Relaxed structures from a DFT study of the reaction SiH3CH3(g) → SiH2CH3* + H* (dissociative adsorption) at the two atoms of one dimer (bare Ge and bare Ge) on clean Si0.5Ge0.5(001)-2×1, strained to the lattice of Si (−2.0%)

They can include metastable forms and reference structures, such as a clean host or a free molecule. Learned potentials proposed many of the starting structures, and made any amorphous part.

A slab (CGe57H38Si56), relaxed in r2SCAN+rVV10 with the first 64 atoms held:
152
Lattice="15.3748 0 0 0 15.3748 0 0 0 27.5" pbc="T T F"
H 1.922 0.803 6.033
H 5.766 0.766 6
H 9.609 0.803 6.033
H 13.453 0.766 6
H 1.922 3.04 6.033
H 9.609 3.04 6.033
H 5.766 3.078 6
H 13.453 3.078 6
H 1.922 4.647 6.033
H 5.766 4.647 6.033
H 9.609 4.61 6
H 13.453 4.61 6
H 1.922 6.884 6.033
H 5.766 6.884 6.033
H 9.609 6.921 6
H 13.453 6.921 6
H 1.922 8.453 6
H 5.766 8.453 6
H 9.609 8.453 6
H 13.453 8.491 6.033
H 13.453 10.728 6.033
H 1.922 10.765 6
H 5.766 10.765 6
H 9.609 10.765 6
H 1.922 12.335 6.033
H 5.766 12.335 6.033
H 9.609 12.297 6
H 13.453 12.335 6.033
H 1.922 14.571 6.033
H 5.766 14.571 6.033
H 9.609 14.609 6
H 13.453 14.571 6.033
Si 1.922 1.922 7.018
Ge 5.766 1.922 7.018
Si 9.609 1.922 7.018
Ge 13.453 1.922 7.018
Si 1.922 5.766 7.018
Si 5.766 5.766 7.018
Ge 9.609 5.766 7.018
Ge 13.453 5.766 7.018
Ge 1.922 9.609 7.018
Ge 5.766 9.609 7.018
Ge 9.609 9.609 7.018
Si 13.453 9.609 7.018
Si 1.922 13.453 7.018
Si 5.766 13.453 7.018
Ge 9.609 13.453 7.018
Si 13.453 13.453 7.018
Si 0 1.922 8.424
Ge 3.844 1.922 8.424
Si 7.687 1.922 8.424
Ge 11.531 1.922 8.424
Ge 0 5.766 8.424
Si 3.844 5.766 8.424
Ge 7.687 5.766 8.424
Ge 11.531 5.766 8.424
Ge 0 9.609 8.424
Si 3.844 9.609 8.424
Si 7.687 9.609 8.424
Si 11.531 9.609 8.424
Ge 0 13.453 8.424
Ge 3.844 13.453 8.424
Si 7.687 13.453 8.424
Si 11.531 13.453 8.424
Si 7.665 0.001 9.79
Si 15.317 0.028 9.813
Ge 7.68 3.82 9.838
Si 11.606 3.846 9.828
Ge 15.338 3.814 9.841
Si 3.898 3.867 9.788
Ge 3.831 7.688 9.819
Ge 11.534 7.721 9.842
Si 15.344 7.686 9.823
Ge 3.883 11.503 9.836
Si 7.699 11.528 9.771
Si 11.557 11.531 9.78
Si 15.37 11.533 9.812
Ge 3.831 -0.001 9.871
Ge 7.657 7.713 9.853
Ge 11.544 15.342 9.858
Si 1.847 0.029 11.146
Ge 1.983 3.814 11.144
Si 1.869 7.718 11.139
Si 1.909 11.512 11.117
Si 9.62 11.531 11.088
Ge 9.676 3.823 11.174
Si 9.598 7.738 11.183
Si 9.558 15.358 11.152
Ge 5.75 3.842 11.318
Si 13.45 3.818 11.299
Ge 13.468 7.709 11.313
Ge 5.841 11.519 11.297
Ge 13.471 11.543 11.267
Ge 5.784 15.367 11.316
Si 13.463 15.373 11.295
Ge 5.729 7.694 11.352
Si 1.917 1.895 12.525
Si 9.593 1.876 12.514
Ge 1.916 5.79 12.532
Si 1.906 9.629 12.466
Si 9.6 9.656 12.487
Ge 1.905 13.448 12.492
Si 9.587 13.422 12.455
Ge 9.62 5.816 12.555
Si 13.428 1.91 12.677
Si 13.491 9.635 12.73
Si 13.493 13.474 12.703
Ge 5.718 1.918 12.814
Ge 13.483 5.735 12.763
Ge 5.764 5.756 12.828
Ge 5.768 9.623 12.831
Ge 5.79 13.435 12.808
Ge 0.024 1.848 14.033
Ge 11.462 2.049 14.047
Si 0.098 9.539 13.998
Si 3.677 9.704 14.031
Ge 11.471 9.722 14.012
Ge 11.467 13.299 13.98
Ge 7.798 1.782 14.099
Si 3.683 1.998 14.083
Si 0.085 5.909 14.104
Si 7.828 9.538 14.076
Si 3.743 13.277 14.076
Si 7.836 13.538 14.065
Si 0.044 13.561 14.066
Ge 3.756 5.64 14.216
Ge 11.498 5.587 14.174
Ge 7.793 5.921 14.174
Si 0.921 3.88 14.826
Si 2.794 7.7 14.814
Si 8.728 11.538 14.803
Si 0.946 11.556 14.776
Ge 10.593 7.676 14.938
Ge 2.853 15.31 14.883
Ge 10.555 15.344 14.852
Ge 8.687 3.838 15.077
Si 0.565 7.757 15.511
Si 8.276 15.301 15.596
Ge 3.167 3.75 15.732
Si 11.062 3.773 15.705
Ge 3.218 11.486 15.658
Ge 11.005 11.527 15.687
Ge 0.469 15.362 15.686
Ge 8.232 7.799 15.768
H 5.678 1.871 16.815
H 8.048 3.757 16.882
H 5.952 4.934 16.947
Si 6.74 3.919 17.68
C 5.933 2.256 17.804
H 6.593 1.537 18.29
H 5.01 2.339 18.382
H 7.206 4.453 18.981

A slab (CGe57H38Si56), relaxed in r2SCAN+rVV10 with the first 64 atoms held:
152
Lattice="15.3748 0 0 0 15.3748 0 0 0 27.5" pbc="T T F"
H 1.922 0.803 6.033
H 5.766 0.766 6
H 9.609 0.803 6.033
H 13.453 0.766 6
H 1.922 3.04 6.033
H 9.609 3.04 6.033
H 5.766 3.078 6
H 13.453 3.078 6
H 1.922 4.647 6.033
H 5.766 4.647 6.033
H 9.609 4.61 6
H 13.453 4.61 6
H 1.922 6.884 6.033
H 5.766 6.884 6.033
H 9.609 6.921 6
H 13.453 6.921 6
H 1.922 8.453 6
H 5.766 8.453 6
H 9.609 8.453 6
H 13.453 8.491 6.033
H 13.453 10.728 6.033
H 1.922 10.765 6
H 5.766 10.765 6
H 9.609 10.765 6
H 1.922 12.335 6.033
H 5.766 12.335 6.033
H 9.609 12.297 6
H 13.453 12.335 6.033
H 1.922 14.571 6.033
H 5.766 14.571 6.033
H 9.609 14.609 6
H 13.453 14.571 6.033
Si 1.922 1.922 7.018
Ge 5.766 1.922 7.018
Si 9.609 1.922 7.018
Ge 13.453 1.922 7.018
Si 1.922 5.766 7.018
Si 5.766 5.766 7.018
Ge 9.609 5.766 7.018
Ge 13.453 5.766 7.018
Ge 1.922 9.609 7.018
Ge 5.766 9.609 7.018
Ge 9.609 9.609 7.018
Si 13.453 9.609 7.018
Si 1.922 13.453 7.018
Si 5.766 13.453 7.018
Ge 9.609 13.453 7.018
Si 13.453 13.453 7.018
Si 0 1.922 8.424
Ge 3.844 1.922 8.424
Si 7.687 1.922 8.424
Ge 11.531 1.922 8.424
Ge 0 5.766 8.424
Si 3.844 5.766 8.424
Ge 7.687 5.766 8.424
Ge 11.531 5.766 8.424
Ge 0 9.609 8.424
Si 3.844 9.609 8.424
Si 7.687 9.609 8.424
Si 11.531 9.609 8.424
Ge 0 13.453 8.424
Ge 3.844 13.453 8.424
Si 7.687 13.453 8.424
Si 11.531 13.453 8.424
Si 7.666 -0.001 9.788
Si 15.316 0.029 9.814
Ge 7.681 3.817 9.834
Si 11.605 3.848 9.833
Ge 15.334 3.815 9.844
Si 3.897 3.867 9.786
Ge 3.828 7.688 9.816
Ge 7.655 7.713 9.848
Ge 11.534 7.718 9.846
Si 15.343 7.685 9.825
Ge 3.881 11.504 9.833
Si 7.701 11.529 9.769
Si 11.558 11.531 9.781
Si 15.368 11.533 9.815
Ge 11.547 15.342 9.861
Ge 3.83 15.373 9.87
Si 1.847 0.028 11.147
Ge 1.982 3.812 11.142
Si 1.869 7.716 11.14
Si 1.91 11.509 11.117
Si 9.62 11.524 11.088
Ge 9.67 3.812 11.177
Si 9.592 7.726 11.18
Si 9.557 15.349 11.151
Si 13.465 0.005 11.302
Ge 5.753 3.839 11.309
Si 13.448 3.827 11.312
Ge 5.727 7.699 11.342
Ge 13.47 7.71 11.321
Ge 5.841 11.525 11.287
Ge 13.471 11.545 11.273
Ge 5.784 15.366 11.311
Si 1.924 1.895 12.523
Si 9.597 1.864 12.517
Ge 1.93 5.787 12.533
Si 1.914 9.626 12.468
Si 9.606 9.646 12.478
Ge 1.908 13.445 12.492
Si 9.588 13.414 12.458
Ge 9.633 5.799 12.556
Si 13.439 1.919 12.691
Si 13.493 9.636 12.741
Si 13.495 13.48 12.709
Ge 5.721 1.915 12.804
Ge 13.495 5.743 12.788
Ge 5.778 5.757 12.807
Ge 5.777 9.632 12.813
Ge 5.793 13.436 12.805
Ge 0.043 1.87 14.041
Si 0.109 9.548 14
Si 3.697 9.708 14.022
Ge 11.459 9.742 14.002
Ge 11.467 13.316 13.987
Ge 7.787 1.783 14.108
Si 3.692 1.992 14.077
Ge 11.466 2.048 14.058
Si 0.108 5.914 14.12
Si 7.831 9.551 14.055
Si 3.748 13.274 14.075
Si 0.049 13.573 14.069
Si 7.835 13.551 14.068
Ge 3.782 5.623 14.205
Ge 11.477 5.638 14.168
Ge 7.777 5.954 14.186
Si 0.964 3.891 14.848
Si 2.847 7.693 14.796
Si 0.953 11.568 14.776
Si 8.725 11.55 14.793
Ge 2.859 15.307 14.882
Ge 10.542 15.353 14.869
Ge 8.708 3.859 14.958
Ge 10.623 7.726 15.064
Si 0.626 7.77 15.503
Si 8.258 15.307 15.612
Ge 3.225 3.741 15.746
Si 11.007 3.803 15.66
Ge 3.226 11.482 15.656
Ge 10.998 11.533 15.681
Ge 0.479 15.373 15.688
Ge 8.188 7.836 15.781
H 11.265 7.904 16.842
H 13.393 9.025 16.803
H 13.537 5.931 16.884
Si 12.589 8.086 17.614
C 13.334 6.405 17.846
H 12.663 5.758 18.412
H 14.281 6.492 18.383
H 12.15 8.718 18.88

A slab (CGe57H38Si56), relaxed in r2SCAN+rVV10 with the first 64 atoms held:
152
Lattice="15.3748 0 0 0 15.3748 0 0 0 27.5" pbc="T T F"
H 1.922 0.803 6.033
H 5.766 0.766 6
H 9.609 0.803 6.033
H 13.453 0.766 6
H 1.922 3.04 6.033
H 9.609 3.04 6.033
H 5.766 3.078 6
H 13.453 3.078 6
H 1.922 4.647 6.033
H 5.766 4.647 6.033
H 9.609 4.61 6
H 13.453 4.61 6
H 1.922 6.884 6.033
H 5.766 6.884 6.033
H 9.609 6.921 6
H 13.453 6.921 6
H 1.922 8.453 6
H 5.766 8.453 6
H 9.609 8.453 6
H 13.453 8.491 6.033
H 13.453 10.728 6.033
H 1.922 10.765 6
H 5.766 10.765 6
H 9.609 10.765 6
H 1.922 12.335 6.033
H 5.766 12.335 6.033
H 9.609 12.297 6
H 13.453 12.335 6.033
H 1.922 14.571 6.033
H 5.766 14.571 6.033
H 9.609 14.609 6
H 13.453 14.571 6.033
Si 1.922 1.922 7.018
Ge 5.766 1.922 7.018
Si 9.609 1.922 7.018
Ge 13.453 1.922 7.018
Si 1.922 5.766 7.018
Si 5.766 5.766 7.018
Ge 9.609 5.766 7.018
Ge 13.453 5.766 7.018
Ge 1.922 9.609 7.018
Ge 5.766 9.609 7.018
Ge 9.609 9.609 7.018
Si 13.453 9.609 7.018
Si 1.922 13.453 7.018
Si 5.766 13.453 7.018
Ge 9.609 13.453 7.018
Si 13.453 13.453 7.018
Si 0 1.922 8.424
Ge 3.844 1.922 8.424
Si 7.687 1.922 8.424
Ge 11.531 1.922 8.424
Ge 0 5.766 8.424
Si 3.844 5.766 8.424
Ge 7.687 5.766 8.424
Ge 11.531 5.766 8.424
Ge 0 9.609 8.424
Si 3.844 9.609 8.424
Si 7.687 9.609 8.424
Si 11.531 9.609 8.424
Ge 0 13.453 8.424
Ge 3.844 13.453 8.424
Si 7.687 13.453 8.424
Si 11.531 13.453 8.424
Si 7.666 0 9.789
Si 15.317 0.028 9.814
Ge 7.681 3.821 9.838
Si 11.607 3.847 9.829
Ge 15.337 3.814 9.842
Si 3.898 3.868 9.787
Ge 3.83 7.688 9.818
Ge 11.535 7.719 9.844
Si 15.343 7.684 9.824
Ge 3.881 11.503 9.835
Si 7.697 11.528 9.771
Si 11.557 11.532 9.78
Si 15.368 11.533 9.813
Ge 7.656 7.713 9.853
Ge 11.548 15.341 9.859
Ge 3.83 15.373 9.87
Si 1.847 0.028 11.146
Ge 1.983 3.815 11.144
Si 1.868 7.716 11.139
Si 1.908 11.51 11.117
Si 9.619 11.533 11.087
Si 9.56 15.355 11.149
Ge 9.677 3.826 11.174
Si 9.598 7.735 11.183
Si 13.464 0.001 11.3
Ge 5.749 3.844 11.315
Si 13.45 3.818 11.304
Ge 5.727 7.696 11.35
Ge 13.468 7.704 11.318
Ge 5.838 11.521 11.295
Ge 13.47 11.544 11.269
Ge 5.783 15.365 11.311
Si 1.923 1.896 12.523
Si 9.598 1.874 12.504
Ge 1.916 5.79 12.535
Si 1.903 9.626 12.466
Si 9.601 9.657 12.479
Ge 1.903 13.446 12.491
Si 9.584 13.422 12.459
Ge 9.619 5.816 12.564
Si 13.433 1.913 12.687
Si 13.491 9.633 12.73
Si 13.492 13.476 12.706
Ge 5.716 1.916 12.805
Ge 13.486 5.731 12.775
Ge 5.759 5.759 12.825
Ge 5.762 9.626 12.827
Ge 5.787 13.436 12.808
Ge 0.037 1.86 14.037
Ge 11.458 2.042 14.048
Si 0.097 9.539 13.998
Si 3.673 9.698 14.03
Ge 11.468 9.72 14.008
Ge 11.465 13.3 13.986
Ge 7.798 1.785 14.077
Si 3.688 1.991 14.08
Si 0.092 5.907 14.117
Si 7.826 9.557 14.06
Si 3.741 13.27 14.076
Si 0.044 13.565 14.068
Si 7.831 13.552 14.071
Ge 3.758 5.633 14.219
Ge 11.495 5.583 14.188
Ge 7.783 5.933 14.178
Si 0.949 3.884 14.847
Si 2.792 7.692 14.813
Si 0.943 11.558 14.776
Si 8.726 11.553 14.801
Ge 10.59 7.676 14.94
Ge 2.854 15.304 14.881
Ge 10.542 15.341 14.856
Ge 8.665 3.84 15.065
Si 0.564 7.761 15.521
Si 8.258 15.322 15.598
Ge 3.207 3.737 15.748
Si 11.033 3.763 15.703
Ge 3.213 11.479 15.658
Ge 11.001 11.523 15.687
Ge 0.473 15.367 15.686
Ge 8.225 7.825 15.752
H 7.738 3.673 16.723
Si 7.626 3.92 18.238
H 8.723 6.123 18.257
H 6.226 4.377 18.399
H 9.896 4.824 18.538
H 7.823 2.581 18.836
C 8.886 5.17 18.764
H 8.811 5.339 19.841
